Relaxed structures from a DFT study of a regular O atom near the interface of amorphous HfO2 on amorphous InGaZn4O7

They can include metastable forms and reference structures, such as a clean host or a free molecule. Learned potentials proposed many of the starting structures, and made any amorphous part.

A reaction's end (Ga11HHf40In11O157Zn44, charge +1), relaxed in r2SCAN:
264
Lattice="11 0 0 0 11 0 0 0 26.5684" pbc="T T T"
O 4.383 8.556 0.084
O 10.892 7.067 0.555
O 2.956 6.353 0.656
In 1.379 2.518 0.834
O 9.687 9.471 0.815
O 6.75 8.931 0.919
Zn 7.324 7.069 1.093
O 1.887 9.958 1.144
Zn 0.08 10.78 1.083
O 6.157 5.518 1.307
Zn 5.863 1.752 1.415
Zn 2.852 8.31 1.383
O 1.217 4.462 1.499
O 5.145 10.931 1.52
In 7.957 10.474 1.597
O 10.797 1.533 2.039
Zn 4.41 5.951 1.989
Zn 3.285 0.04 2.082
Zn 10.118 7.881 2.163
O 7.748 1.402 2.333
O 2.558 1.819 2.445
O 5.337 3.223 2.535
Zn 5.5 9.099 2.503
O 8.856 4.095 2.675
Zn 6.881 4.327 2.694
Ga 9.242 2.332 2.796
O 8.383 7.234 2.779
O 4.173 7.775 2.838
Zn 1.437 5.161 3.235
O 3.419 5.391 3.621
O 0.073 6.494 3.648
O 6.996 9.92 3.577
Zn 0.94 1.826 3.718
In 3.687 3.173 3.715
O 10.232 9.171 3.867
O 3.917 10.576 3.959
In 9.006 5.686 4.115
Zn 5.729 0.217 4.349
O 1.687 3.497 4.445
Zn 8.168 8.669 4.449
O 9.92 1.866 4.527
O 2.146 8.349 4.54
O 7.048 4.864 4.61
Ga 3.57 7.03 4.594
Zn 10.105 10.925 4.713
Ga 0.36 7.949 4.752
O 4.994 2.045 5.009
O 1.221 0.281 5.089
Ga 2.698 10.022 5.154
Zn 6.326 3.349 5.468
O 8.245 7.18 5.661
O 5.02 7.381 5.673
Zn 1.02 4.676 5.918
O 10.022 4.951 5.857
Zn 9.529 3.063 6.111
Zn 6.49 6.135 6.077
O 8.858 10.372 6.087
O 2.349 6.095 6.249
O 5.971 10.839 6.358
Ga 1.143 1.345 6.637
O 0.057 7.94 6.561
O 7.731 2.412 6.722
Zn 5.339 8.975 6.717
Zn 4.643 1.301 6.754
Ga 7.655 0.493 6.911
O 0.428 2.993 6.935
O 5.319 4.5 6.863
O 3.263 9.476 6.862
In 9.441 6.564 7.316
O 2.821 1.118 7.374
Zn 10.169 9.571 7.357
Zn 3.681 5.3 7.463
Zn 1.965 7.669 7.533
O 0.055 0.311 7.714
O 7.607 5.516 7.954
O 6.326 8.335 8.319
In 6.555 3.651 8.402
Ga 2.649 10.457 8.449
O 5.2 2.016 8.494
O 7.683 0.268 8.729
Zn 0.624 3.881 8.725
O 10.654 5.558 8.732
O 9.37 8.389 8.735
O 3.465 6.899 8.831
O 1.436 9.092 8.828
O 2.587 4.151 8.866
Zn 3.294 2.363 9.201
Zn 4.617 8.354 9.417
Ga 0.231 0.929 9.454
Zn 5.757 0.531 9.58
In 6.723 6.454 9.586
O 4.198 10.255 9.556
O 2.042 0.779 9.814
In 7.679 9.342 9.784
O 10.716 2.604 9.878
O 5.324 4.897 10.002
In 10.898 8.931 10.279
Zn 8.259 1.373 10.415
O 7.354 3.132 10.392
In 3.27 5.5 10.429
O 10.095 10.879 10.391
Ga 10.261 5.9 10.469
O 6.05 8.002 10.829
O 8.408 6.12 10.876
O 4.025 2.14 11.049
O 6.904 0 11.085
O 0.52 7.113 11.053
Zn 5.559 3.369 11.348
In 3.361 0.027 11.495
O 8.908 8.864 11.49
Zn 8.39 4.273 11.65
Zn 10.781 2.64 11.843
O 10.399 4.564 11.758
O 1.617 9.833 11.898
O 2.255 4.616 12.081
O 3.707 6.907 12.067
Zn 2.071 7.979 12.085
Zn 9.341 10.636 12.229
O 9.073 1.629 12.279
Zn 2.728 2.691 12.46
Zn 8.256 7.382 12.538
Ga 5.157 7.985 12.528
O 4.709 9.769 12.537
Zn 6.357 10.805 12.939
O 0.985 1.828 13.142
O 5.131 4.054 13.13
Zn 0.539 5.545 13.068
O 6.487 7.06 13.439
O 3.717 0.977 13.46
O 8.159 4.138 13.578
Zn 3.496 5.197 13.556
Zn 1.028 10.845 13.558
O 1.365 7.263 13.724
O 6.525 1.642 13.753
Ga 8.252 2.301 13.846
O 9.535 6.697 13.857
O 10.2 10.033 13.852
Zn 6.446 5.093 14.044
Zn 10.692 8.179 14.326
O 7.163 9.625 14.283
O 2.972 3.259 14.427
Zn 4.04 10.363 14.644
Hf 4.821 2.292 14.677
O 10.965 4.376 14.675
O 4.466 8.381 14.75
O 2.059 10.002 15.009
Hf 1.144 2.824 15.08
O 9.279 1.535 15.155
O 3.126 5.923 15.338
Hf 9.273 5.327 15.362
Hf 2.521 7.857 15.377
Hf 8.746 10.368 15.376
Hf 6.494 7.908 15.519
O 7.267 5.959 15.636
O 4.775 0.771 16.042
O 5.2 3.876 15.951
O 0.607 7.893 16.126
O 8.463 8.383 16.111
O 0.794 1.3 16.242
O 8.234 3.803 16.235
O 7.556 0.473 16.583
O 10.283 10.025 16.592
O 1.944 3.558 16.847
Hf 3.502 4.84 17.025
O 5.296 6.563 16.991
O 5.869 9.116 17.032
Hf 1.303 10.409 17.014
Hf 8.788 2.094 17.209
O 9.785 6.059 17.163
O 2.853 8.825 17.195
Hf 6.635 4.717 17.382
Hf 10.098 8.07 17.46
Hf 5.851 0.092 17.687
O 10.26 3.531 18.062
Hf 4.433 7.954 18.187
O 2.092 0.677 18.318
O 10.132 1.021 18.347
O 7.259 2.84 18.304
O 2.973 6.263 18.349
Hf 0.971 2.318 18.382
O 4.896 4.269 18.455
O 0.328 9.412 18.668
O 7.657 5.834 18.768
O 8.742 8.665 18.921
O 4.689 9.897 18.971
O 7.456 0.242 19.051
O 5.09 1.502 19.212
Hf 9.552 5.113 19.194
O 2.265 3.77 19.331
O 0.29 6.86 19.355
Hf 9.341 10.61 19.59
O 5.587 7.429 19.827
Hf 4.175 3.243 20.044
Hf 1.818 5.649 20.102
Hf 7.174 1.97 20.314
Hf 7.626 7.677 20.276
O 8.612 3.629 20.367
Hf 1.059 8.741 20.408
O 0.575 2.013 20.46
Hf 4.305 10.98 20.556
O 10.897 4.68 20.749
O 2.733 7.556 20.655
O 2.359 10.314 20.709
O 8.941 1.1 20.877
O 8.965 6.426 20.952
O 5.873 3.403 21.105
O 10.884 10.322 21.106
O 3.342 1.698 21.198
O 3.583 5.017 21.217
O 8.33 9.489 21.295
O 6.111 0.488 21.427
Hf 9.981 2.737 21.547
Hf 4.656 7.307 21.672
Hf 1.543 0.86 21.804
O 4.599 9.434 21.955
O 0.036 7.992 22.126
O 6.651 7.993 22.144
O 1.382 5.857 22.333
Hf 10.174 5.862 22.488
O 5.777 5.858 22.617
O 7.815 2.5 22.675
Hf 6.527 10.03 22.731
H 3.058 9.536 22.791
Hf 9.797 9.845 22.813
O 10.781 1.14 22.915
O 1.716 3.1 22.889
Hf 6.517 4.031 22.979
Hf 2.897 4.574 23.122
O 10.294 3.907 23.205
O 2.139 9.51 23.159
O 8.266 5.443 23.444
O 3.587 7.211 23.409
O 4.596 3.443 23.63
Hf 1.525 7.552 23.57
O 8.233 10.838 23.593
O 8.839 8.211 23.755
O 2.222 0.882 23.875
Hf 7.093 7.044 24.065
O 5.7 0.54 24.218
Hf 0.508 2.351 24.49
O 10.887 6.607 24.51
O 6.075 8.856 24.509
O 10.93 9.54 24.566
Hf 7.716 1.484 24.665
Hf 4.013 1.844 24.843
O 2.388 5.616 24.817
Zn 9.146 4.089 24.901
O 7.182 3.544 24.986
O 9.521 2.026 25.106
O 5.613 6.04 25.233
Hf 1.882 10.316 25.247
O 2.06 8.221 25.431
Hf 3.911 7.044 25.494
O 2.376 2.869 25.58
Hf 9.839 8.066 25.619
O 3.702 0.003 25.789
O 10.985 4.018 25.769
O 8.174 7.002 25.895
O 0.762 0.837 26.083
Hf 5.576 10.131 26.059
O 7.266 0.362 26.331
O 5.097 2.546 26.344
Zn 5.906 4.345 26.278
Hf 1.052 5.607 26.41

A reaction's end (Ga11HHf40In11O157Zn44, charge +1), relaxed in HSE06:
264
Lattice="11 0 0 0 11 0 0 0 26.5684" pbc="T T T"
O 10.976 7.144 0.541
O 2.985 6.485 0.575
In 1.482 2.59 0.886
O 6.759 8.991 0.897
O 9.712 9.512 0.939
Zn 7.344 7.141 1.118
O 1.893 10.05 1.12
Zn 0.08 10.871 1.07
O 6.171 5.589 1.335
Zn 2.878 8.417 1.294
O 5.218 0.025 1.5
Zn 5.904 1.859 1.499
O 1.295 4.55 1.459
In 7.966 10.526 1.593
Zn 4.393 6.026 1.929
Zn 3.336 0.114 2.042
O 10.862 1.631 2.047
Zn 10.167 7.917 2.204
O 7.809 1.463 2.284
O 2.625 1.884 2.475
Zn 5.534 9.204 2.484
O 5.397 3.281 2.679
O 8.885 4.151 2.701
Zn 6.91 4.425 2.73
Ga 9.284 2.392 2.787
O 8.42 7.263 2.796
O 4.199 7.871 2.753
Zn 1.456 5.22 3.225
O 3.437 5.495 3.608
O 7.037 9.974 3.577
Zn 0.973 1.873 3.743
O 0.094 6.535 3.669
In 3.71 3.247 3.769
O 10.281 9.191 3.933
O 3.95 10.57 3.918
In 9.021 5.726 4.148
Zn 5.734 0.235 4.392
O 1.709 3.569 4.424
Zn 8.205 8.696 4.449
O 9.939 1.888 4.513
Ga 3.679 7.167 4.471
O 2.193 8.366 4.601
O 7.079 4.884 4.654
Zn 10.126 10.956 4.736
Ga 0.402 7.96 4.802
O 1.28 0.334 5.098
O 4.961 2.071 5.061
Ga 2.742 10.067 5.154
Zn 6.32 3.368 5.494
O 5.054 7.437 5.632
O 8.25 7.206 5.682
Zn 0.989 4.664 5.947
O 10.001 4.955 5.868
Zn 9.523 3.062 6.111
Zn 6.49 6.155 6.091
O 8.88 10.422 6.112
O 2.256 6.029 6.418
O 6.004 10.86 6.365
O 0.033 7.928 6.587
Ga 1.167 1.34 6.675
O 7.736 2.422 6.744
Zn 4.646 1.285 6.793
Zn 5.347 8.996 6.763
Ga 7.664 0.513 6.947
O 0.416 2.971 6.935
O 5.337 4.53 6.902
O 3.357 9.617 6.852
In 9.43 6.557 7.331
O 2.825 1.17 7.445
Zn 10.144 9.559 7.366
Zn 3.667 5.263 7.505
O 0.119 0.257 7.729
Zn 1.865 7.521 7.663
O 7.618 5.516 7.999
In 6.57 3.651 8.424
O 6.325 8.327 8.359
O 5.241 2.013 8.51
Ga 2.664 10.44 8.462
Zn 0.634 3.875 8.733
O 10.678 5.571 8.727
O 7.691 0.241 8.752
O 9.376 8.382 8.76
O 1.479 9.048 8.835
O 2.596 4.118 8.936
O 3.491 6.867 8.899
Zn 3.31 2.329 9.22
Ga 0.25 0.896 9.46
Zn 4.622 8.338 9.473
Zn 5.743 0.526 9.625
In 6.724 6.445 9.617
O 4.194 10.235 9.598
O 2.043 0.726 9.85
O 10.697 2.566 9.827
In 7.691 9.327 9.809
O 5.361 4.871 10.048
In 10.931 8.929 10.282
Zn 8.27 1.323 10.436
O 7.37 3.089 10.399
O 10.118 10.856 10.407
In 3.318 5.471 10.468
Ga 10.27 5.906 10.461
O 8.424 6.095 10.871
O 6.057 7.973 10.866
O 4.073 2.061 11.044
O 0.513 7.115 11.05
O 6.908 10.961 11.098
Zn 5.574 3.309 11.357
O 8.931 8.855 11.497
In 3.331 10.956 11.527
Zn 8.425 4.238 11.614
O 10.419 4.532 11.702
Zn 10.766 2.6 11.786
O 1.599 9.777 11.933
O 2.298 4.567 12.082
O 3.716 6.875 12.096
Zn 2.048 7.921 12.137
O 9.087 1.563 12.305
Zn 9.428 10.586 12.275
Zn 2.744 2.639 12.407
Zn 8.299 7.36 12.521
Ga 5.162 7.934 12.585
O 4.721 9.729 12.589
O 1.018 1.804 12.996
Zn 6.395 10.753 12.952
Zn 0.565 5.402 13.062
O 5.141 3.982 13.168
O 6.558 7.026 13.419
O 3.711 0.935 13.451
O 8.17 4.063 13.542
Zn 3.482 5.095 13.606
O 1.392 7.08 13.748
Zn 1.046 10.837 13.686
O 6.534 1.588 13.787
O 9.553 6.619 13.839
Ga 8.26 2.231 13.857
Zn 6.482 5.079 13.943
O 10.208 9.941 13.928
Zn 10.737 8.072 14.311
O 7.18 9.598 14.339
O 2.95 3.189 14.422
O 10.93 4.211 14.625
Zn 4.075 10.249 14.58
Hf 4.803 2.228 14.66
O 4.537 8.184 14.698
O 2.189 9.715 14.874
Hf 1.139 2.65 15.003
O 9.268 1.484 15.2
Hf 9.255 5.208 15.275
O 3.117 5.737 15.434
Hf 2.599 7.692 15.358
Hf 6.538 7.833 15.526
Hf 8.775 10.263 15.453
O 0.939 0.825 15.637
O 7.246 5.867 15.59
O 4.76 0.674 16
O 5.105 3.745 16.05
O 0.656 7.918 16.109
O 8.499 8.289 16.115
O 8.162 3.737 16.214
O 7.577 0.386 16.668
O 1.851 3.255 16.842
O 10.256 9.933 16.772
Hf 1.315 10.193 16.849
O 9.778 5.944 17.045
O 5.396 6.548 17.018
O 5.871 9.076 17.03
Hf 3.388 4.6 17.09
O 2.94 8.711 17.118
Hf 8.747 2.073 17.204
Hf 6.597 4.709 17.354
Hf 10.195 7.893 17.501
Hf 5.785 0.037 17.644
O 10.262 3.442 18.024
O 1.89 0.608 18.116
Hf 4.467 7.902 18.172
O 7.253 2.826 18.331
O 2.956 6.171 18.326
O 10.075 0.983 18.37
Hf 0.898 2.231 18.528
O 4.886 4.274 18.491
O 0.602 9.108 18.625
O 7.704 5.813 18.756
O 8.797 8.58 18.905
O 4.636 9.887 18.961
O 7.296 0.215 19.114
Hf 9.597 5.047 19.148
O 0.161 6.551 19.14
O 5.042 1.516 19.217
O 2.281 3.728 19.272
Hf 9.097 10.557 19.518
O 5.624 7.385 19.815
Hf 1.798 5.642 20.036
Hf 4.19 3.263 20.085
Hf 7.674 7.558 20.227
Hf 7.181 2.026 20.333
O 8.646 3.613 20.373
Hf 1.228 8.927 20.438
Hf 4.411 0.01 20.577
H 0.041 0.417 20.647
O 0.59 1.837 20.557
O 2.736 7.577 20.593
O 10.949 4.573 20.749
O 8.928 1.111 20.84
O 2.426 10.472 20.752
O 9.022 6.35 20.937
O 10.813 10.458 20.911
O 5.897 3.458 21.122
O 3.523 4.984 21.211
O 8.343 9.493 21.244
O 3.455 1.74 21.304
O 6.165 0.563 21.501
Hf 9.964 2.735 21.594
Hf 4.716 7.363 21.658
O 4.815 9.42 21.819
O 0.013 8.091 21.984
Hf 1.756 0.923 22.092
O 6.767 7.898 22.11
O 1.373 5.947 22.293
Hf 10.231 5.88 22.47
Hf 6.728 9.96 22.594
O 7.875 2.59 22.672
O 5.698 5.886 22.676
O 1.681 3.101 22.892
Hf 10 9.938 22.932
O 10.848 1.144 22.998
Hf 6.505 4.088 22.997
Hf 2.865 4.597 23.111
O 1.488 9.834 23.088
O 10.291 3.959 23.211
O 3.57 7.439 23.337
Hf 1.542 7.749 23.446
O 8.267 5.514 23.457
O 8.318 10.928 23.504
O 4.566 3.526 23.662
O 8.884 8.343 23.779
O 2.422 1 23.988
Hf 7.149 7.122 24.107
O 5.717 0.764 24.36
O 10.954 6.786 24.434
O 6.16 8.985 24.421
Hf 7.745 1.506 24.633
Hf 0.461 2.506 24.574
O 2.436 5.731 24.753
Zn 9.085 4.189 24.906
O 10.742 9.783 24.86
Hf 4.089 1.964 24.978
O 7.137 3.578 24.973
O 9.512 2.158 25.149
Hf 1.858 10.455 25.228
O 5.64 6.183 25.256
O 2.097 8.406 25.285
Hf 3.92 7.171 25.399
O 2.335 3.049 25.59
O 10.93 4.195 25.73
Hf 9.867 8.143 25.668
O 3.707 0.115 25.879
O 8.209 7.05 25.914
Hf 5.609 10.237 26.029
O 0.785 0.991 26.104
O 7.37 0.36 26.287
Zn 5.93 4.468 26.284
Hf 1.107 5.679 26.366
O 5.054 2.734 26.512
O 4.404 8.662 26.56
